Relaxed structures from a DFT study of randomly placed Si atoms on Ti sites in TiSi2 (Cmcm); 6.1 per 100 lattice sites, or 18% of the Ti sites

They can include metastable forms, forms that only their symmetry keeps from distorting, and reference structures, such as a clean host or a free molecule. Many lattices were held, and may come from another functional. Learned potentials proposed many of the starting structures, and made any amorphous part.

A periodic cell (144 Si and 54 Ti atoms), relaxed in PBEsol with the lattice free:
198
Lattice="1.8074 -6.7988 -10.6469 14.2135 -0.0125 3.5163 -0.0038 -13.5945 7.0957" pbc="T T T"
Ti 1.826 -8.189 -9.859
Si 1.816 -10.166 -8.067
Ti 1.8 -5.437 -8.068
Si 5.373 -10.048 -8.018
Si 3.74 -7.749 -7.957
Si 7.078 -7.668 -7.988
Ti 9.002 -8.222 -6.369
Si 10.709 -10.233 -6.328
Si 7.137 -10.107 -6.334
Si 3.611 -10.01 -6.307
Ti 1.793 -8.157 -6.304
Ti 12.462 -8.212 -6.296
Si 3.575 -6.042 -6.305
Si 10.715 -6.029 -6.297
Si 1.967 -12.464 -6.086
Si 7.086 -6.32 -6.095
Si 3.15 -15.057 -5.784
Si 4.407 -12.293 -5.426
Si 5.357 -14.41 -4.719
Si 9.071 -14.49 -4.637
Ti 7.119 -12.182 -4.596
Si 8.92 -10.252 -4.551
Si 1.792 -10.192 -4.564
Si 14.253 -7.601 -4.562
Ti 8.934 -5.351 -4.554
Si 3.608 -17.124 -4.479
Ti 10.69 -12.225 -4.548
Ti 14.286 -12.184 -4.505
Si 5.334 -10.157 -4.54
Si 12.478 -10.222 -4.543
Si 3.532 -7.577 -4.473
Si 10.678 -7.638 -4.464
Ti 1.786 -5.401 -4.502
Ti 12.488 -5.42 -4.549
Ti 5.323 -5.341 -4.516
Si 3.567 -3.405 -4.518
Si 1.768 -13.965 -4.205
Si 5.851 -7.857 -4.016
Si 8.236 -7.922 -3.979
Si 8.946 -17.051 -2.757
Si 1.806 -17.047 -2.753
Ti 3.645 -15.111 -2.786
Ti 7.16 -15.065 -2.775
Si 5.449 -12.941 -2.779
Si 8.907 -12.893 -2.814
Si 12.464 -12.848 -2.813
Si 10.685 -10.19 -2.807
Si 14.237 -10.158 -2.795
Si 3.627 -10.123 -2.815
Ti 12.481 -8.182 -2.786
Si 14.249 -5.994 -2.77
Si 10.728 -5.916 -2.795
Si 8.912 -3.38 -2.757
Si 3.596 -19.676 -2.697
Si 5.392 -17.082 -2.745
Ti 10.701 -15.036 -2.731
Ti 14.26 -14.999 -2.72
Si 7.136 -10.287 -2.742
Ti 1.774 -8.202 -2.707
Si 7.121 -5.951 -2.75
Si 3.558 -5.894 -2.714
Si 1.818 -3.409 -2.73
Si 5.354 -3.4 -2.731
Si 3.126 -12.482 -2.554
Si 8.481 -8.007 -1.659
Si 6.008 -8.04 -1.647
Si 1.825 -14.479 -1.072
Ti 14.149 -12.168 -1.051
Ti 8.935 -19.053 -0.951
Ti 12.481 -19.019 -0.996
Si 7.161 -17.188 -1.033
Si 3.58 -17.07 -0.989
Si 10.697 -17.044 -0.99
Si 14.229 -17.025 -0.975
Si 5.365 -14.492 -0.958
Si 8.915 -14.447 -0.988
Si 12.457 -14.403 -0.99
Ti 10.714 -12.253 -1.042
Ti 7.178 -12.222 -1.016
Si 5.289 -10.288 -0.956
Si 8.939 -10.335 -1.029
Si 12.459 -10.179 -1.045
Si 14.242 -7.619 -0.991
Si 3.58 -7.543 -1.004
Si 10.738 -7.517 -1.013
Ti 12.494 -5.388 -0.994
Ti 8.975 -5.324 -1.027
Si 3.576 -3.399 -0.965
Si 7.15 -3.396 -0.989
Si 10.709 -3.378 -1
Si 14.246 -3.416 -1.008
Ti 5.382 -19.083 -0.945
Si 1.773 -10.036 -0.861
Ti 1.799 -5.387 -0.918
Ti 5.355 -5.366 -0.903
Si 3.387 -11.963 -0.243
Si 7.413 -6.756 0.326
Si 7.104 -15.298 0.491
Si 14.241 -10.178 0.721
Si 14.256 -19.547 0.788
Si 1.811 -17.064 0.778
Si 5.303 -17.084 0.789
Si 8.953 -17.06 0.781
Si 12.446 -17.052 0.794
Ti 3.555 -15.095 0.821
Ti 10.691 -15.051 0.778
Ti 14.179 -15.086 0.78
Si 5.397 -12.863 0.752
Si 8.913 -12.866 0.785
Si 12.46 -12.819 0.821
Si 10.818 -10.369 0.777
Si 7.086 -10.244 0.79
Ti 5.29 -8.197 0.829
Ti 12.472 -8.2 0.791
Si 14.247 -6.002 0.793
Si 10.699 -5.905 0.776
Si 1.823 -3.384 0.834
Si 8.916 -3.4 0.769
Si 12.453 -3.432 0.781
Si 5.361 -3.296 0.754
Ti 3.592 -1.388 0.802
Ti 7.141 -1.367 0.797
Ti 10.692 -1.403 0.772
Si 9.165 -8.622 0.861
Ti 1.804 -8.048 0.875
Si 3.605 -6.077 0.935
Si 1.754 -13.149 0.96
Si 3.529 -9.972 0.963
Si 14.121 -1.549 1.229
Si 14.958 -12.583 1.317
Si 5.993 -5.402 1.757
Si 14.248 -17.068 2.54
Si 5.422 -14.476 2.518
Si 8.817 -14.527 2.504
Ti 3.57 -12.157 2.535
Si 8.918 -10.406 2.518
Si 7.177 -7.65 2.525
Si 10.648 -7.512 2.546
Ti 8.846 -5.376 2.507
Si 7.174 -3.347 2.535
Si 8.926 -0.805 2.546
Si 10.699 -17.008 2.57
Si 7.12 -16.95 2.583
Si 12.45 -14.466 2.563
Ti 7.127 -12.253 2.564
Ti 10.7 -12.258 2.568
Si 5.366 -10.225 2.575
Si 12.504 -10.158 2.594
Si 14.226 -7.571 2.588
Ti 12.467 -5.383 2.565
Ti 1.836 -5.308 2.621
Si 14.245 -3.509 2.649
Si 10.675 -3.396 2.557
Si 12.361 -0.744 2.597
Si 1.825 -10.072 2.726
Si 1.549 -14.709 2.813
Si 3.302 -7.706 2.906
Si 14.256 -11.818 3.348
Si 4.473 -5.668 3.566
Si 8.903 -8.493 4.014
Si 12.465 -17.028 4.318
Ti 14.236 -15.119 4.325
Ti 10.679 -15.007 4.343
Si 8.907 -12.89 4.308
Si 1.808 -12.838 4.288
Si 5.333 -12.825 4.312
Si 7.091 -10.303 4.337
Si 10.75 -10.247 4.316
Ti 5.391 -8.273 4.35
Si 7.056 -6.016 4.283
Ti 3.599 -15.001 4.35
Ti 7.125 -14.995 4.369
Si 12.399 -12.937 4.379
Si 3.637 -10.224 4.388
Ti 12.441 -8.111 4.36
Si 14.23 -5.96 4.374
Si 10.668 -5.944 4.355
Si 12.437 -3.398 4.351
Si 14.262 -9.86 4.571
Si 10.564 -7.659 6.042
Si 1.838 -14.388 6.114
Si 5.357 -14.395 6.122
Si 8.916 -14.418 6.127
Ti 3.582 -12.252 6.123
Ti 7.137 -12.241 6.112
Ti 10.653 -12.174 6.098
Ti 14.238 -12.106 6.058
Si 5.373 -10.255 6.134
Si 8.9 -10.153 6.087
Si 12.403 -10.145 6.145
Si 12.592 -14.514 6.186
Si 14.296 -7.449 6.258
Si 12.456 -12.776 7.836
Si 5.361 -12.834 7.93
Si 8.905 -12.763 7.882
Si 10.664 -10.207 7.898
Si 14.148 -10.249 7.941
Ti 14.23 -12.245 9.644

A periodic cell (144 Si and 54 Ti atoms), relaxed in PBEsol with the lattice free:
198
Lattice="-8.8841 6.757 7.0983 3.5416 13.5242 -3.5725 -10.6706 0.0212 -10.6801" pbc="T T T"
Si -7.72 12.048 -13.191
Si -7.074 10.084 -11.594
Si -5.46 12.252 -11.593
Ti -8.778 8.124 -11.523
Si -8.998 13.187 -11.511
Si -7.289 14.82 -10.777
Si -7.585 11.97 -10.135
Si -5.12 14.172 -10.006
Si -10.641 7.502 -9.876
Si -10.68 3.393 -9.822
Ti -8.925 5.403 -9.826
Si -8.93 10.006 -9.754
Si -5.31 10.017 -9.762
Ti -10.613 12.065 -9.808
Ti -3.545 12.055 -9.757
Si -6.938 7.62 -9.691
Si -12.204 14.242 -9.721
Si -9.604 0.641 -9.465
Si -9.619 14.736 -9.147
Si -5.928 12.488 -8.433
Si -8.969 3.452 -8.074
Si -7.108 5.921 -8.07
Si -3.529 10.047 -8.087
Si -8.763 12.712 -8.068
Si -1.705 12.859 -8.051
Si -12.434 3.419 -8.046
Si -10.651 6.008 -8.023
Ti -12.419 8.138 -8.047
Ti -8.867 8.113 -8.028
Si -14.2 10.124 -8.037
Si -10.652 10.112 -8.001
Si -7.043 10.057 -7.987
Ti -7.1 14.953 -8.049
Si -12.376 17.022 -8.041
Si -12.374 12.604 -7.92
Si -4.73 8.024 -7.164
Si -11.062 14.647 -7.201
Si -3.787 12.25 -7.034
Si -13.433 14.586 -6.786
Si -7.109 3.255 -6.358
Ti -5.435 5.258 -6.293
Ti -12.422 5.41 -6.258
Ti -8.869 5.366 -6.266
Si -7.044 7.609 -6.323
Si -1.817 10.324 -6.275
Si -5.264 14.155 -6.304
Si -15.931 14.306 -6.316
Si -1.946 14.518 -6.333
Si -14.185 16.987 -6.253
Si -14.209 3.46 -6.236
Si -10.664 3.49 -6.195
Ti -15.986 5.492 -6.225
Si -14.198 7.631 -6.241
Si -10.641 7.598 -6.238
Si -15.975 10.118 -6.237
Si -12.416 10.121 -6.241
Si -8.86 10.098 -6.234
Si -5.282 10.255 -6.167
Ti -14.232 12.082 -6.24
Ti -10.563 12.077 -6.228
Ti -7.118 12.077 -6.194
Ti 0.046 12.155 -6.219
Si -8.793 14.304 -6.247
Si -10.65 16.947 -6.226
Si -7.093 16.902 -6.245
Ti -12.395 18.896 -6.246
Si -2.724 7.899 -5.638
Si -7.507 1.533 -4.586
Si -3.733 5.977 -4.648
Si -1.903 12.758 -4.628
Si -12.391 12.919 -4.607
Si -5.352 3.342 -4.483
Si -12.429 3.431 -4.454
Si -10.646 5.961 -4.464
Si -7.117 5.992 -4.49
Ti -12.416 8.135 -4.462
Ti -8.867 8.125 -4.457
Ti -5.278 8.167 -4.495
Si -17.772 10.142 -4.49
Si -14.178 10.132 -4.473
Si -10.639 10.145 -4.467
Si 0.031 10.213 -4.467
Si -3.515 10.264 -4.457
Si -5.233 12.63 -4.497
Ti -14.216 14.909 -4.458
Ti -10.606 14.889 -4.499
Ti -7.073 14.893 -4.463
Si -12.38 16.859 -4.457
Si -8.852 16.893 -4.471
Si -8.932 3.504 -4.434
Si -14.196 6.03 -4.446
Ti -15.974 8.169 -4.447
Si -7.111 10.114 -4.437
Si -8.857 12.718 -4.44
Si -15.979 12.769 -4.437
Si 1.776 12.897 -4.42
Ti -3.57 14.955 -4.374
Si -17.848 6.08 -4.348
Si -1.518 8.351 -3.704
Si -1.941 5.253 -3.248
Si -16.003 10.244 -2.769
Si -7.106 3.342 -2.653
Si -3.6 3.385 -2.723
Ti -5.381 5.347 -2.693
Ti -12.418 5.381 -2.672
Ti -8.86 5.391 -2.666
Si -3.588 7.463 -2.7
Si -10.643 7.571 -2.69
Si -7.09 7.579 -2.696
Si -12.391 10.15 -2.707
Si -8.883 10.135 -2.683
Si -5.312 10.127 -2.676
Ti -14.148 12.115 -2.739
Ti -10.653 12.141 -2.687
Ti -7.107 12.11 -2.681
Ti -3.54 12.148 -2.687
Ti 0.033 12.154 -2.66
Si -1.702 14.239 -2.739
Si -12.497 14.336 -2.667
Si -8.876 14.338 -2.693
Si -5.358 14.257 -2.659
Si -10.597 16.892 -2.706
Si -7.106 16.899 -2.69
Ti -8.843 18.882 -2.715
Si -14.25 7.617 -2.616
Si 1.671 10.006 -2.639
Si 0.22 7.407 -2.535
Si -1.758 10.343 -2.548
Si -16.423 8.233 -1.449
Si -3.43 15.114 -1.216
Si -1.808 3.532 -0.95
Si -0.13 5.719 -0.969
Si -3.48 5.877 -0.951
Si -14.196 10.055 -0.985
Ti -3.547 1.451 -0.938
Si -8.89 3.392 -0.896
Si -5.32 3.422 -0.89
Si -10.64 5.944 -0.916
Si -14.196 5.995 -0.857
Si -7.1 5.974 -0.898
Ti -12.404 8.125 -0.929
Ti -8.884 8.136 -0.913
Ti -5.331 8.141 -0.909
Ti -1.763 8.152 -0.943
Si -10.66 10.14 -0.914
Si -7.092 10.118 -0.925
Si -3.568 10.123 -0.885
Si 0.037 10.12 -0.853
Si -5.332 12.624 -0.922
Si -8.862 12.732 -0.904
Si -1.761 12.731 -0.887
Ti -10.637 14.916 -0.895
Ti -7.14 14.906 -0.914
Ti -0.03 15.007 -0.922
Si -8.86 16.928 -0.892
Si -5.359 16.919 -0.911
Si -12.448 12.756 -0.848
Si -7.094 3.513 0.832
Si -3.543 7.529 0.843
Si -14.368 7.71 0.806
Si -12.453 10.112 0.818
Si -5.428 14.23 0.804
Si -3.544 17.151 0.806
Si -1.724 1.235 0.899
Si -3.565 3.44 0.86
Ti -8.877 5.4 0.889
Ti -5.325 5.445 0.876
Ti -1.777 5.393 0.901
Si -10.657 7.541 0.866
Si -7.101 7.602 0.87
Si -8.841 10.114 0.855
Si -5.325 10.106 0.877
Si -1.761 10.096 0.882
Ti -10.624 12.086 0.864
Ti -7.095 12.072 0.859
Ti -3.54 12.071 0.875
Si -8.921 14.327 0.924
Si -7.08 16.914 0.889
Ti -5.346 18.952 0.856
Si -3.534 15.053 1.778
Si -10.666 10.004 2.524
Si -10.653 5.923 2.649
Ti -12.448 8.144 2.62
Si -5.334 12.644 2.64
Si -5.279 3.494 2.65
Si -7.1 6.019 2.664
Si -3.546 5.969 2.671
Ti -8.874 8.147 2.662
Ti -5.312 8.131 2.656
Si -7.075 10.113 2.654
Si -8.809 12.665 2.662
Ti -7.087 14.923 2.664
Si -5.303 17.051 2.722
Si -10.688 7.583 4.382
Si -8.862 10.195 4.389
Ti -7.052 12.086 4.449
Si -7.09 7.595 4.471
Ti -8.934 8.228 6.144

A periodic cell (144 Si and 54 Ti atoms), relaxed in PBEsol with the lattice free:
198
Lattice="-8.882 6.7479 7.0945 3.5585 13.5162 -3.5583 -10.6817 0.0014 -10.6726" pbc="T T T"
Si -7.67 11.96 -13.187
Si -5.404 12.398 -11.683
Si -7.087 10.049 -11.591
Ti -8.783 8.1 -11.501
Si -9.05 13.018 -11.504
Si -7.647 14.874 -10.687
Si -7.48 11.947 -10.178
Si -5.285 14.222 -10.061
Si -10.631 7.462 -9.851
Si -10.649 3.377 -9.804
Ti -8.897 5.336 -9.789
Si -5.305 10.038 -9.751
Ti -10.642 12.025 -9.77
Si -6.935 7.595 -9.677
Si -8.916 10.002 -9.731
Ti -3.532 12.079 -9.73
Si -12.226 14.188 -9.734
Si -10.128 0.836 -9.246
Si -9.686 14.7 -9.028
Si -5.9 12.484 -8.424
Si -7.092 5.9 -8.053
Si -3.516 10.052 -8.08
Si -8.737 12.643 -8.088
Si -8.91 3.318 -8.028
Si -12.431 3.415 -8.015
Si -10.625 5.965 -8.002
Ti -12.408 8.108 -8.036
Ti -8.86 8.087 -8.015
Si -7.025 10.014 -7.968
Si -14.195 10.095 -8.023
Si -10.647 10.082 -7.982
Si -1.683 12.845 -8.038
Ti -7.105 14.94 -8.046
Si -12.366 16.993 -8.023
Si -12.378 12.589 -7.896
Si -4.722 8.024 -7.146
Si -11.097 14.629 -7.116
Si -3.768 12.255 -7.016
Si -13.465 14.571 -6.785
Si -1.985 14.542 -6.363
Si -7.082 3.26 -6.335
Ti -5.412 5.272 -6.273
Si -7.036 7.591 -6.306
Si -1.81 10.318 -6.267
Si -5.242 14.182 -6.307
Si -15.942 14.264 -6.296
Si -8.792 14.252 -6.253
Si -14.201 3.452 -6.217
Si -10.64 3.516 -6.174
Ti -12.417 5.408 -6.242
Ti -8.837 5.353 -6.24
Ti -15.98 5.474 -6.202
Si -14.177 7.608 -6.241
Si -10.627 7.574 -6.228
Si -15.969 10.09 -6.228
Si -12.414 10.102 -6.225
Si -8.851 10.078 -6.224
Si -5.265 10.247 -6.157
Ti -14.231 12.06 -6.222
Ti -10.554 12.054 -6.214
Ti -7.105 12.059 -6.195
Ti 0.06 12.135 -6.214
Si -10.623 16.92 -6.202
Si -14.169 16.977 -6.245
Ti -12.337 18.875 -6.242
Si -2.715 7.889 -5.628
Si -7.502 1.392 -4.718
Si -3.706 5.969 -4.62
Si -1.882 12.781 -4.619
Si -12.384 12.909 -4.597
Si -12.415 3.433 -4.451
Si -5.342 3.35 -4.472
Si -10.628 5.946 -4.453
Si -7.1 5.987 -4.471
Ti -15.933 8.138 -4.462
Ti -12.399 8.12 -4.457
Ti -5.265 8.157 -4.481
Si -17.745 10.096 -4.475
Si -14.178 10.118 -4.46
Si -10.631 10.128 -4.457
Si 0.031 10.188 -4.47
Si -5.205 12.61 -4.521
Ti -10.586 14.874 -4.477
Ti -7.065 14.877 -4.464
Si -8.832 16.876 -4.456
Si -8.89 3.451 -4.424
Si -14.173 6.021 -4.444
Ti -8.855 8.113 -4.445
Si -7.097 10.1 -4.43
Si -3.5 10.248 -4.443
Si -15.976 12.727 -4.418
Si -8.841 12.696 -4.43
Si 1.79 12.835 -4.44
Ti -14.213 14.907 -4.445
Ti -3.558 14.943 -4.361
Si -12.373 16.864 -4.438
Si -17.87 6.192 -4.214
Si -1.515 8.335 -3.688
Si -1.902 5.235 -3.231
Si -7.094 3.325 -2.659
Si -10.628 3.369 -2.677
Si -3.591 3.391 -2.72
Ti -12.41 5.373 -2.666
Ti -8.846 5.376 -2.664
Ti -5.369 5.35 -2.677
Si -3.579 7.45 -2.679
Si -10.631 7.559 -2.681
Si -7.077 7.574 -2.682
Si -15.982 10.096 -2.68
Si -12.387 10.134 -2.697
Si -8.871 10.12 -2.677
Si -5.299 10.112 -2.668
Ti -14.141 12.099 -2.727
Ti -10.645 12.126 -2.679
Ti -7.09 12.094 -2.675
Ti -3.526 12.136 -2.685
Ti 0.046 12.142 -2.674
Si -5.364 14.214 -2.673
Si -1.694 14.25 -2.699
Si -12.491 14.329 -2.659
Si -8.859 14.32 -2.684
Si 1.692 14.622 -2.74
Si -10.586 16.891 -2.696
Si -7.083 16.879 -2.679
Ti -8.816 18.865 -2.701
Si -14.217 7.626 -2.623
Si 1.664 9.98 -2.645
Si 0.229 7.387 -2.526
Si -1.748 10.328 -2.539
Si -16.647 7.827 -1.774
Si -3.512 15.092 -1.227
Ti -3.591 1.437 -0.982
Si -14.188 10.053 -0.965
Si -8.884 3.385 -0.896
Si -5.321 3.422 -0.887
Si -1.805 3.505 -0.927
Si -0.096 5.706 -0.942
Si -10.628 5.929 -0.914
Si -3.467 5.859 -0.937
Si -14.189 5.993 -0.857
Si -7.09 5.964 -0.888
Ti -12.399 8.114 -0.922
Ti -8.872 8.124 -0.904
Ti -5.32 8.13 -0.896
Ti -1.748 8.135 -0.931
Si -10.649 10.124 -0.909
Si -7.081 10.103 -0.916
Si -3.557 10.106 -0.875
Si -5.316 12.598 -0.914
Si -8.848 12.714 -0.898
Si -1.747 12.702 -0.89
Ti -10.625 14.902 -0.889
Ti -7.121 14.889 -0.904
Ti 0.041 14.975 -0.866
Si -8.844 16.906 -0.887
Si -5.339 16.923 -0.893
Si 0.049 10.109 -0.838
Si -12.437 12.754 -0.845
Si -7.089 3.507 0.836
Si -14.355 7.709 0.795
Si -12.439 10.106 0.822
Si -5.413 14.201 0.813
Si -3.517 17.161 0.837
Si -3.559 3.409 0.873
Ti -8.867 5.394 0.89
Ti -5.314 5.424 0.889
Ti -1.758 5.368 0.916
Si -10.647 7.526 0.87
Si -3.53 7.512 0.855
Si -7.089 7.588 0.881
Si -8.83 10.099 0.861
Si -5.313 10.09 0.887
Si -1.75 10.079 0.892
Ti -10.614 12.07 0.869
Ti -7.081 12.055 0.865
Ti -3.526 12.054 0.881
Si -8.91 14.314 0.926
Si -7.063 16.894 0.896
Ti -5.319 18.944 0.879
Si -3.516 15.05 1.769
Si -10.653 9.987 2.527
Si -10.641 5.904 2.648
Ti -12.452 8.135 2.612
Si -5.321 12.622 2.647
Si -5.277 3.454 2.667
Si -7.087 6.006 2.675
Si -3.535 5.956 2.679
Ti -8.861 8.133 2.669
Ti -5.3 8.12 2.666
Si -7.065 10.098 2.661
Si -8.79 12.652 2.66
Ti -7.079 14.894 2.661
Si -5.285 17.003 2.716
Si -10.701 7.567 4.37
Si -8.847 10.182 4.4
Si -7.083 7.57 4.491
Ti -7.035 12.068 4.46
Ti -8.963 8.222 6.125

A periodic cell (144 Si and 54 Ti atoms), relaxed in PBEsol with the lattice free:
198
Lattice="10.6892 0.0309 7.1151 -3.5954 -13.5015 3.5456 8.8762 -6.727 -10.6568" pbc="T T T"
Si 8.764 -8.243 -9.291
Ti 7.03 -12.13 -8.056
Si 10.697 -7.48 -7.992
Si 8.919 -10.304 -7.945
Si 6.98 -7.475 -7.947
Ti 7.066 -14.898 -6.293
Si 5.162 -12.632 -6.318
Ti 8.847 -8.123 -6.28
Si 7.067 -19.382 -6.229
Si 5.301 -16.873 -6.238
Si 8.782 -12.826 -6.167
Si 7.082 -10.135 -6.207
Ti 5.307 -8.118 -6.179
Ti 12.457 -8.038 -6.183
Si 7.082 -5.932 -6.16
Si 10.66 -5.947 -6.154
Si 10.67 -9.911 -6.109
Si 10.63 -16.857 -4.453
Si 3.511 -16.834 -4.471
Si 5.366 -14.23 -4.466
Si 12.361 -14.17 -4.502
Ti 7.07 -12.089 -4.453
Ti 10.695 -12.051 -4.478
Si 3.555 -7.462 -4.453
Ti 5.287 -18.828 -4.415
Ti 8.814 -18.809 -4.392
Si 7.067 -16.776 -4.421
Ti 3.539 -12.107 -4.422
Ti 14.236 -11.976 -4.355
Si 5.294 -10.09 -4.437
Si 8.855 -10.063 -4.418
Si 12.473 -10.044 -4.413
Si 10.543 -7.618 -4.38
Si 14.236 -7.481 -4.44
Ti 5.292 -5.335 -4.436
Ti 8.861 -5.339 -4.432
Ti 12.429 -5.251 -4.379
Si 8.666 -14.472 -4.318
Si 7.191 -7.55 -4.336
Si 16.11 -13.061 -3.016
Si 10.632 -19.337 -2.659
Si 5.194 -16.953 -2.673
Si 1.748 -16.857 -2.679
Si 12.413 -16.858 -2.683
Si 8.888 -16.798 -2.655
Ti 3.533 -14.863 -2.678
Ti 10.656 -14.856 -2.679
Ti 14.156 -14.883 -2.695
Si 8.884 -12.73 -2.709
Si 5.304 -12.609 -2.663
Si 7.025 -10.151 -2.667
Si 3.526 -10.098 -2.671
Si 10.717 -10.104 -2.674
Si 17.764 -10.088 -2.662
Si 14.269 -9.955 -2.702
Ti 5.269 -8.103 -2.651
Ti 12.473 -8.071 -2.652
Ti 16.002 -8.034 -2.669
Si 14.312 -5.866 -2.672
Si 17.821 -5.875 -2.661
Si 7.067 -5.792 -2.667
Si 12.458 -12.641 -2.618
Si 10.548 -6.061 -2.633
Si 3.556 -5.906 -2.631
Si 5.304 -3.374 -2.63
Si 6.678 -15 -2.44
Si 8.824 -8.366 -2.378
Si 12.378 -5.114 -1.47
Si 14.629 -12.003 -1.425
Ti 12.453 -18.828 -0.912
Si 14.209 -16.856 -0.895
Si 3.472 -16.836 -0.872
Si 10.676 -16.838 -0.881
Si 8.836 -14.38 -0.933
Si 1.726 -14.287 -0.896
Si 12.443 -14.271 -0.88
Si 15.975 -14.296 -0.944
Ti 3.509 -12.118 -0.913
Ti 7.092 -12.139 -0.902
Ti 10.688 -12.09 -0.896
Si 8.872 -10.285 -0.887
Si 1.753 -10.138 -0.923
Si 5.276 -10.123 -0.924
Si 12.485 -10.127 -0.887
Si 16.065 -9.991 -0.889
Si 7.059 -7.423 -0.933
Si 14.231 -7.442 -0.859
Ti 1.741 -5.288 -0.925
Ti 16.044 -5.301 -0.861
Si 3.557 -3.347 -0.88
Si 6.994 -16.828 -0.846
Si 5.193 -14.126 -0.754
Si 10.584 -7.555 -0.756
Si 3.508 -7.374 -0.785
Ti 5.316 -5.353 -0.823
Ti 8.853 -5.294 -0.838
Si 7.088 -3.378 -0.842
Si 1.678 -0.889 -0.789
Si 8.667 -8.408 0.68
Si 10.933 -5.713 0.729
Si 8.747 -16.509 0.818
Si 7.047 -14.201 0.753
Si 12.596 -12.557 0.792
Si 7.012 -10.231 0.836
Ti 5.284 -8.21 0.825
Si 14.143 -5.79 0.839
Si 5.222 -16.849 0.922
Si 12.438 -16.845 0.876
Ti -0.035 -14.86 0.893
Ti 3.441 -14.906 0.91
Ti 10.686 -14.853 0.903
Ti 14.221 -14.85 0.879
Si 1.807 -12.666 0.919
Si 8.988 -12.661 0.87
Si -0.031 -10.189 0.861
Si 3.512 -10.169 0.85
Si 14.236 -10.175 0.872
Si 10.728 -10.102 0.892
Ti 1.729 -8.19 0.85
Ti 12.516 -8.109 0.903
Si 0.054 -5.959 0.92
Si 1.784 -3.356 0.9
Si 8.902 -3.361 0.918
Si 12.48 -3.386 0.898
Si 5.35 -3.345 0.904
Ti 3.59 -1.401 0.921
Si 7.215 -6.226 1.097
Si 4.782 -12.46 1.312
Si 2.778 -5.757 1.261
Si 5.063 -5.581 1.965
Si 7.012 -16.711 2.636
Si 5.419 -14.538 2.557
Si 8.835 -14.358 2.621
Si 12.454 -14.206 2.633
Ti -0.028 -12.144 2.639
Ti 7.13 -12.144 2.608
Si 1.73 -10.159 2.645
Si 5.306 -10.19 2.641
Si 8.923 -10.169 2.64
Si -0.01 -7.611 2.631
Si 10.774 -7.369 2.587
Si 10.657 -16.862 2.662
Si 1.727 -14.317 2.672
Ti 10.707 -12.094 2.663
Si -1.795 -10.188 2.652
Si 12.47 -10.065 2.68
Si 3.543 -7.66 2.675
Ti 9.008 -5.251 2.658
Ti 12.5 -5.276 2.707
Si 3.605 -3.353 2.732
Si 7.146 -3.365 2.701
Si 10.718 -3.31 2.679
Si 14.257 -3.299 2.674
Si 5.361 -0.816 2.733
Si 6.13 -7.908 3.145
Si 8.53 -7.831 3.21
Si 3.406 -12.006 3.284
Si 1.879 -5.259 3.426
Si 4.006 -5.86 4.285
Si 7.002 -5.706 4.299
Ti 10.674 -14.849 4.416
Si 5.396 -12.838 4.382
Si 8.913 -12.698 4.411
Si 12.435 -12.648 4.442
Si -0.029 -10.169 4.42
Si 7.095 -10.159 4.39
Si 10.68 -10.062 4.437
Si 10.717 -5.855 4.438
Si 8.938 -3.301 4.425
Si 12.492 -3.287 4.44
Ti 10.716 -1.317 4.417
Ti 3.503 -14.883 4.463
Ti 7.134 -14.886 4.483
Si 1.594 -12.763 4.513
Si 3.63 -9.898 4.478
Ti 1.704 -8.184 4.45
Ti 12.491 -8.062 4.46
Si 5.394 -3.357 4.458
Ti 7.152 -1.313 4.463
Si 5.845 -7.766 5.457
Si 8.269 -7.827 5.539
Si 5.305 -14.337 6.223
Si 8.919 -14.298 6.206
Ti 3.551 -12.11 6.154
Ti 7.11 -12.132 6.2
Ti 10.674 -12.115 6.207
Si 5.355 -10.157 6.231
Si 8.88 -10.151 6.177
Si 10.669 -7.515 6.153
Ti 8.982 -5.25 6.202
Si 7.174 -3.289 6.208
Si 10.707 -3.214 6.211
Si 9.036 -0.841 6.29
Si 5.331 -12.723 7.993
Si 8.901 -12.737 8.009
Si 7.122 -10.149 8
Ti 8.937 -8.19 8.008
Ti 7.117 -12.115 9.757
